Relaxed point defects in MgZn2Te3 (Cc)

Each is one defect in a periodic cell, named by the atoms that it adds and removes. Nearby atoms may have rearranged, and its site needn't be the most stable one. Unless it was free, the lattice is the bulk crystal's, which may come from another functional.

One interstitial Au atom (AuMg8Te24Zn16, charge -1), relaxed in r2SCAN+rVV10:
49
Lattice="-6.297 6.5934 7.1425 -6.297 -6.5934 7.1425 8.8901 6.5934 7.1543" pbc="T T T"
Mg -1.22 -1.117 3.616
Zn -1.205 3.333 3.63
Te 1.313 3.314 4.426
Te -2.5 1.187 4.459
Zn 1.383 3.261 7.063
Zn -2.516 5.497 7.095
Mg -6.261 -5.465 7.165
Zn 5.112 5.505 7.227
Mg -2.504 1.079 7.269
Te -3.901 -1.299 7.815
Te -3.906 3.461 7.934
Te 0.279 1.081 7.962
Te -0.018 5.342 7.956
Te 7.609 5.438 8.016
Te 3.817 3.391 8.097
Au -2.363 1.218 9.86
Mg -3.672 -0.953 10.58
Zn -3.748 3.247 10.65
Zn -7.612 1.095 10.688
Zn 0.065 1.094 10.708
Zn 3.825 3.352 10.739
Mg 0.019 5.487 10.7
Zn -3.768 7.72 10.729
Zn 3.904 7.686 10.753
Te -1.264 7.782 11.544
Te -8.756 -1.093 11.604
Te -5.198 1.194 11.64
Te 2.565 1.2 11.57
Te -8.874 3.212 11.594
Te -4.884 5.478 11.596
Te 2.626 5.529 11.602
Te 2.526 9.775 11.615
Te -1.073 -1.142 11.755
Te -1.185 3.295 11.802
Zn -8.808 3.22 14.24
Zn 2.504 5.446 14.233
Zn -4.929 5.472 14.231
Zn 2.522 9.882 14.248
Mg -1.204 7.713 14.299
Mg -5.078 1.116 14.37
Zn -1.189 3.244 14.423
Te -9.946 1.068 15.218
Te -2.429 1.075 15.249
Te -6.334 3.43 15.219
Te -2.472 5.408 15.16
Te 1.41 7.668 15.194
Te 1.291 3.353 15.274
Zn -6.26 3.33 17.875
Mg -2.489 5.471 17.902

One interstitial Au atom (AuMg16Te48Zn32, charge +1), relaxed in r2SCAN+rVV10:
97
Lattice="5.0005 0 -14.2909 -15.1871 0 -0.0118 -7.5936 13.1869 -0.0059" pbc="T T T"
Mg -6.358 7.733 -14.288
Zn -6.364 12.103 -14.298
Te -7.634 5.415 -13.476
Te -0.053 5.375 -13.52
Te -15.278 10.131 -13.472
Te -11.373 12.01 -13.458
Te -3.865 12.018 -13.483
Te -7.527 1.095 -13.367
Te 0.055 1.105 -13.356
Te -11.401 3.406 -13.355
Te -3.873 3.408 -13.374
Te -11.332 7.69 -13.382
Te -3.729 7.692 -13.354
Te -7.655 9.999 -13.365
Au -15.344 7.729 -12.162
Zn -7.615 1.101 -10.715
Zn -0.022 1.075 -10.708
Zn -11.416 3.328 -10.706
Zn -3.848 3.334 -10.723
Mg -7.651 5.463 -10.721
Zn -11.444 7.67 -10.732
Zn -3.916 7.68 -10.713
Zn -7.649 9.929 -10.715
Zn -15.204 9.987 -10.668
Mg -11.43 12.067 -10.701
Mg -3.857 12.056 -10.73
Mg -0.059 5.384 -10.639
Te -5.125 1.189 -9.894
Te 2.474 1.186 -9.893
Te -8.939 7.776 -9.923
Te -8.933 3.19 -9.795
Te -1.374 3.153 -9.781
Te -12.615 5.495 -9.794
Te -5.039 5.49 -9.789
Te -12.728 9.787 -9.798
Te -5.164 9.799 -9.8
Te -16.426 12.112 -9.811
Te -8.813 12.101 -9.785
Te -1.431 7.768 -9.736
Mg -8.881 7.723 -7.169
Zn -16.442 12.111 -7.155
Mg -12.655 1.133 -7.146
Mg -5.065 1.13 -7.135
Zn -1.258 3.232 -7.128
Zn -8.84 3.261 -7.141
Zn -12.636 5.472 -7.147
Zn -5.065 5.509 -7.142
Zn -5.073 9.85 -7.147
Zn -12.642 9.864 -7.142
Zn -8.848 12.101 -7.137
Mg -16.404 7.712 -6.955
Te -10.139 5.404 -6.336
Te -2.56 5.389 -6.333
Te -17.766 10.007 -6.259
Te -13.948 12.002 -6.338
Te -6.343 12.005 -6.33
Te -10.034 1.094 -6.231
Te -2.453 1.079 -6.203
Te -13.964 3.392 -6.223
Te -6.357 3.4 -6.215
Te -13.777 7.673 -6.207
Te -6.262 7.682 -6.248
Te -10.161 9.995 -6.233
Zn -10.095 1.119 -3.593
Zn -2.509 1.083 -3.561
Zn -13.902 3.345 -3.573
Zn -6.317 3.339 -3.567
Mg -10.118 5.473 -3.584
Mg -2.505 5.456 -3.576
Zn -13.881 7.691 -3.563
Zn -6.334 7.699 -3.617
Zn -10.12 9.94 -3.587
Zn -17.675 9.966 -3.616
Mg -13.91 12.065 -3.58
Mg -6.32 12.076 -3.578
Te -3.81 7.797 -2.858
Te -7.602 1.191 -2.76
Te -0.008 1.199 -2.75
Te -11.416 3.205 -2.661
Te -15.084 5.518 -2.654
Te -7.497 5.521 -2.669
Te -11.383 7.789 -2.748
Te -15.208 9.794 -2.665
Te -7.63 9.803 -2.684
Te -18.877 12.118 -2.68
Te -3.824 3.207 -2.643
Te -11.3 12.106 -2.647
Mg -18.875 7.786 -0.166
Zn -7.614 9.873 -0.053
Zn -18.789 12.248 -0.066
Mg -15.14 1.121 -0.018
Mg -7.551 1.161 -0.012
Zn -3.617 3.146 -0.023
Zn -11.351 3.27 -0.019
Zn -15.125 5.524 -0.014
Zn -7.595 5.509 -0.038
Zn -15.123 9.844 -0.017

One interstitial Au atom (AuMg16Te48Zn32, atomic moments summing to 0.6 μB), relaxed in r2SCAN+rVV10:
97
Lattice="5.0005 0 -14.2909 -15.1871 0 -0.0118 -7.5936 13.1869 -0.0059" pbc="T T T"
Mg -10.192 1.129 -14.296
Mg -2.6 1.131 -14.285
Zn -6.387 3.243 -14.295
Mg -13.995 7.691 -14.268
Mg -6.405 7.725 -14.29
Zn -6.385 12.105 -14.292
Te -0.127 5.327 -13.549
Te -7.663 5.396 -13.48
Te -11.482 11.991 -13.486
Te -3.891 12.011 -13.473
Te -7.58 1.092 -13.36
Te 0.014 1.07 -13.358
Te -11.51 3.394 -13.377
Te -3.918 3.387 -13.369
Te -11.277 7.668 -13.427
Te -3.781 7.669 -13.374
Te -15.338 10.047 -13.434
Te -7.686 10.003 -13.37
Au -13.857 7.834 -11.562
Mg -0.013 5.535 -10.778
Zn -7.617 1.096 -10.715
Zn -0.031 1.123 -10.712
Zn -11.409 3.314 -10.726
Zn -3.816 3.352 -10.719
Mg -7.639 5.458 -10.724
Zn -11.365 7.686 -10.712
Zn -3.897 7.691 -10.726
Zn -15.256 9.936 -10.73
Zn -7.63 9.972 -10.72
Mg -11.408 12.113 -10.736
Mg -3.836 12.065 -10.719
Te -5.115 1.211 -9.899
Te 2.471 1.184 -9.897
Te -8.887 7.801 -9.899
Te -8.933 3.193 -9.798
Te -1.324 3.242 -9.82
Te -12.568 5.462 -9.754
Te -5.034 5.5 -9.786
Te -1.428 7.793 -9.845
Te -5.155 9.814 -9.794
Te -16.404 12.112 -9.794
Te -8.811 12.135 -9.788
Te -12.68 9.886 -9.714
Mg -12.684 1.136 -7.153
Zn -1.284 3.264 -7.174
Mg -5.086 1.137 -7.143
Zn -8.88 3.259 -7.146
Zn -12.668 5.49 -7.119
Zn -5.083 5.505 -7.138
Mg -16.495 7.725 -7.11
Mg -8.88 7.728 -7.132
Zn -12.673 9.862 -7.069
Zn -5.084 9.856 -7.141
Zn -16.477 12.101 -7.144
Zn -8.874 12.107 -7.143
Te -10.163 5.413 -6.324
Te -2.583 5.399 -6.318
Te -13.976 12.021 -6.319
Te -6.373 12.009 -6.327
Te -10.068 1.092 -6.223
Te -2.464 1.095 -6.235
Te -13.999 3.39 -6.226
Te -6.398 3.4 -6.222
Te -13.863 7.674 -6.218
Te -6.26 7.684 -6.211
Te -17.793 10.002 -6.219
Te -10.178 9.999 -6.212
Zn -10.133 1.099 -3.576
Zn -2.534 1.088 -3.588
Zn -13.931 3.33 -3.579
Zn -6.338 3.34 -3.572
Mg -10.154 5.468 -3.572
Mg -2.552 5.467 -3.564
Zn -13.931 7.688 -3.572
Zn -6.326 7.687 -3.562
Zn -17.732 9.934 -3.57
Zn -10.137 9.936 -3.567
Mg -13.938 12.078 -3.567
Mg -6.344 12.062 -3.569
Te -11.43 7.788 -2.756
Te -7.635 1.199 -2.749
Te -0.039 1.187 -2.75
Te -11.449 3.196 -2.653
Te -3.847 3.184 -2.676
Te -15.113 5.501 -2.668
Te -7.538 5.511 -2.673
Te -3.826 7.785 -2.736
Te -15.237 9.802 -2.673
Te -7.654 9.79 -2.663
Te -18.912 12.111 -2.663
Te -11.319 12.107 -2.649
Zn -3.795 3.207 -0.035
Zn -15.151 5.456 -0.03
Zn -7.627 5.482 -0.036
Zn -15.152 9.87 -0.031
Zn -7.638 9.856 -0.024
Zn -18.98 12.126 -0.023
